Relaxed point defects in HgCd2S3 (Cc)

Each is one defect in a periodic cell, named by the atoms that it adds and removes. Nearby atoms may have rearranged, and its site needn't be the most stable one. Unless it was free, the lattice is the bulk crystal's, which may come from another functional.

Ag in place of one Cd atom (AgCd15Hg8S24, charge +1), relaxed in HSE06:
48
Lattice="5.9931 -6.2182 -6.7756 5.9931 6.2182 -6.7756 8.3714 -6.2182 6.7745" pbc="T T T"
Hg 10.952 -1.038 -10.078
S 9.552 -2.982 -9.325
S 13.316 -1.229 -9.241
S 10.635 1.451 -9.238
Hg 13.156 -5.307 -6.806
Cd 9.595 -3.184 -6.797
Hg 9.773 1.099 -6.818
Cd 13.203 -1.163 -6.725
Hg 6.008 -5.203 -6.646
S 8.436 -1.001 -6.137
S 15.596 -5.155 -6.004
S 8.386 3.063 -5.999
S 11.971 -3.209 -5.931
S 8.406 -5.182 -5.824
S 12.041 0.84 -5.741
Ag 4.39 -2.512 -3.875
Hg 8.618 -0.624 -3.722
Cd 15.051 -5.072 -3.618
Cd 8.404 2.98 -3.481
Cd 15.523 -9.293 -3.412
Hg 11.883 -7.262 -3.354
Cd 11.91 -3.107 -3.414
Cd 4.709 1.141 -3.415
Cd 8.338 -5.324 -3.304
Cd 12.034 0.978 -3.216
S 10.757 -9.387 -2.592
S 14.362 -7.189 -2.599
S 7.125 0.98 -2.578
S 10.73 -5.156 -2.525
S 14.304 -3.016 -2.537
S 10.722 -1.086 -2.481
S 6.488 -3.78 -2.369
S 3.541 -0.824 -2.421
Cd 10.792 -9.282 -0.074
Cd 14.344 -7.162 -0.059
Hg 10.731 -5.197 0.037
Cd 14.341 -3.088 -0.001
Cd 7.067 -3.289 0.117
Cd 10.743 -1.084 0.084
Cd 3.58 -1.034 0.078
S 13.191 -9.26 0.617
S 13.15 -5.141 0.837
S 9.486 -3.121 0.828
S 9.592 -7.292 0.869
S 5.987 -1.134 0.859
S 13.144 -1.052 0.897
Hg 9.595 -7.154 3.404
S 8.404 -5.119 4.315

Ag in place of one Cd atom (AgCd15Hg8S24, atomic moments summing to 0.8 μB), relaxed in HSE06:
48
Lattice="5.9931 -6.2182 -6.7756 5.9931 6.2182 -6.7756 8.3714 -6.2182 6.7745" pbc="T T T"
Cd 14.37 -3.099 -10.168
Hg 10.721 -1.001 -10.12
S 9.569 -3.132 -9.332
S 13.176 -1.039 -9.324
S 9.582 1.086 -9.338
Hg 13.157 -5.172 -6.77
Cd 9.566 -3.116 -6.794
Cd 13.165 -1.025 -6.79
Hg 9.533 1.019 -6.808
S 8.388 -5.189 -5.946
S 15.58 -5.176 -5.93
S 11.962 -3.085 -5.938
S 8.381 -1.055 -5.928
S 11.969 1.045 -5.95
S 8.389 3.128 -5.928
Hg 11.951 -7.243 -3.391
Cd 8.367 -5.19 -3.409
Cd 15.57 -5.175 -3.385
Ag 4.787 -3.092 -3.406
Cd 11.973 -3.099 -3.4
Cd 4.776 1.019 -3.401
Cd 11.945 1.046 -3.418
Hg 8.358 -1.067 -3.341
S 14.369 -7.253 -2.554
S 10.764 -5.158 -2.556
S 7.161 -3.138 -2.595
S 3.609 -1.039 -2.564
S 7.183 1.054 -2.557
S 10.774 -9.331 -2.521
S 14.358 -3.112 -2.546
S 10.788 -1.029 -2.547
Cd 7.154 -3.113 -0.053
Hg 14.324 -11.366 0.023
Cd 10.782 -9.315 0.027
Cd 14.365 -7.246 -0.014
Hg 10.759 -5.185 0.015
Cd 14.368 -3.097 -0.008
Cd 3.573 -1.033 -0.045
Cd 10.778 -1.027 -0.007
S 13.179 -5.17 0.832
S 9.545 -3.087 0.817
S 5.972 -1.05 0.821
S 13.164 -1.045 0.846
S 13.183 -9.291 0.871
S 9.56 -7.259 0.855
Hg 9.587 -7.225 3.444
Cd 9.561 -3.106 3.364
S 8.338 -5.148 4.227

Ag in place of one Cd atom (AgCd15Hg8S24, charge -1), relaxed in HSE06:
48
Lattice="5.9931 -6.2182 -6.7756 5.9931 6.2182 -6.7756 8.3714 -6.2182 6.7745" pbc="T T T"
Hg 10.711 -1.001 -10.118
S 9.578 -3.137 -9.318
S 13.175 -1.035 -9.329
S 9.582 1.079 -9.334
Hg 13.149 -5.184 -6.773
Cd 9.553 -3.118 -6.779
Cd 13.159 -1.021 -6.794
Hg 9.521 0.999 -6.822
S 15.573 -5.173 -5.952
S 8.378 -5.189 -5.929
S 11.958 -3.086 -5.939
S 8.37 -1.06 -5.91
S 11.965 1.04 -5.944
S 8.383 3.129 -5.947
Hg 11.962 -7.247 -3.38
Cd 8.361 -5.166 -3.389
Cd 15.595 -5.17 -3.403
Ag 4.787 -3.084 -3.403
Cd 11.971 -3.099 -3.399
Cd 4.779 1.013 -3.405
Cd 11.962 1.048 -3.42
Cd 8.366 3.129 -3.419
Hg 8.347 -1.084 -3.305
S 10.755 -9.334 -2.562
S 14.384 -7.24 -2.563
S 10.772 -5.161 -2.552
S 14.361 -3.115 -2.563
S 7.185 1.065 -2.562
S 7.178 -3.14 -2.533
S 3.611 -1.021 -2.548
S 10.801 -1.022 -2.543
Hg 14.3 -11.338 0.037
Cd 10.785 -9.316 -0.016
Cd 14.354 -7.271 -0.019
Hg 10.751 -5.19 0.023
Cd 7.177 -3.12 -0.03
Cd 14.365 -3.103 -0.025
Cd 3.573 -1.02 -0.047
Cd 10.789 -1.023 -0.005
S 13.141 -9.281 0.828
S 9.551 -7.269 0.84
S 13.182 -5.174 0.826
S 9.573 -3.081 0.843
S 5.973 -1.054 0.832
S 13.174 -1.053 0.843
Hg 9.608 -7.221 3.441
Cd 9.565 -3.106 3.383
S 8.349 -5.153 4.221

Ag in place of one Cd atom (AgCd15Hg8S24, charge +3), relaxed in HSE06:
48
Lattice="5.9931 -6.2182 -6.7756 5.9931 6.2182 -6.7756 8.3714 -6.2182 6.7745" pbc="T T T"
Hg 10.937 -1.161 -10.195
S 9.626 -3.178 -9.407
S 13.263 -1.068 -9.333
S 9.512 0.812 -9.331
Hg 6.21 -5.603 -6.995
Cd 16.215 -3.147 -7.014
Cd 6.237 -0.672 -6.964
Cd 9.635 -3.103 -6.902
Hg 13.111 -5.19 -6.764
Cd 13.175 -1.008 -6.8
Hg 9.534 0.976 -6.768
S 8.346 3.119 -6.051
S 15.555 -5.252 -5.967
S 11.987 -3.072 -6.005
S 11.951 1.026 -5.993
S 8.357 -5.072 -5.921
S 8.4 -1.128 -5.904
S 5.711 -2.862 -3.884
Cd 15.495 -5.294 -3.457
Cd 12.033 -3.156 -3.506
Cd 4.883 0.987 -3.497
Cd 11.963 1.018 -3.461
Cd 8.395 3.107 -3.536
Cd 8.369 -5.235 -3.412
Hg 8.581 -0.762 -3.364
Hg 11.903 -7.222 -3.34
S 10.764 -9.37 -2.625
S 14.339 -7.362 -2.587
S 10.754 -5.127 -2.609
S 14.394 -3.193 -2.581
Ag 3.729 -3.102 -2.624
S 7.244 -3.033 -2.617
S 10.901 -1.086 -2.592
S 7.199 1.1 -2.563
S 3.446 -0.816 -2.456
Hg 10.702 -5.173 -0.088
Cd 10.763 -1.055 -0.084
Cd 14.295 -3.133 -0.045
Cd 3.545 -0.954 0.101
Cd 7.108 -3.079 0.171
S 9.581 -7.258 0.826
S 13.118 -5.208 0.783
S 9.535 -3.089 0.752
S 13.132 -1.064 0.817
S 5.933 -1.017 0.847
Cd 9.659 -3.112 3.283
Hg 9.406 -7.267 3.357
S 8.349 -5.103 4.156

Ag in place of one Cd atom (AgCd15Hg8S24, charge +2, atomic moments summing to 0.7 μB), loosely relaxed in HSE06:
48
Lattice="5.9931 -6.2182 -6.7756 5.9931 6.2182 -6.7756 8.3714 -6.2182 6.7745" pbc="T T T"
Hg 11.069 -1.302 -10.376
S 9.557 -3.005 -9.328
S 13.257 -1.139 -9.266
Hg 13.161 -5.281 -6.813
Hg 6.064 -5.206 -6.752
Cd 9.616 -3.091 -6.8
Cd 13.182 -1.156 -6.729
Hg 9.748 1.263 -6.641
S 8.421 -0.933 -6.177
S 15.577 -5.175 -5.978
S 8.307 3.149 -5.963
S 8.411 -5.115 -5.88
S 11.973 -3.197 -5.939
S 12.039 0.89 -5.787
Ag 4.285 -2.524 -3.868
Hg 8.584 -0.624 -3.747
Cd 14.991 -5.166 -3.598
Cd 15.545 -9.303 -3.405
Cd 8.418 -5.3 -3.389
Cd 11.909 -3.116 -3.421
Cd 4.674 1.086 -3.378
Cd 8.35 3.01 -3.416
Hg 11.872 -7.293 -3.334
Cd 11.966 0.967 -3.254
S 10.717 -9.397 -2.583
S 14.306 -3.059 -2.562
S 7.097 0.972 -2.578
S 14.324 -7.266 -2.544
S 10.755 -5.168 -2.519
S 4.943 -4.509 -2.474
S 10.69 -1.101 -2.517
S 3.458 -0.877 -2.403
S 6.744 -3.646 -2.304
Cd 10.763 -9.318 -0.071
Cd 14.305 -7.221 -0.005
Hg 10.735 -5.223 0.032
Cd 14.283 -3.152 -0.046
Cd 10.676 -1.079 0.027
Cd 3.571 -0.997 0.096
Cd 7.121 -3.189 0.234
S 13.161 -9.346 0.683
S 9.571 -7.304 0.844
S 9.539 -3.138 0.848
S 13.118 -1.033 0.753
S 13.135 -5.18 0.87
S 5.961 -1.081 0.882
Hg 9.504 -7.169 3.372
S 8.357 -5.122 4.255
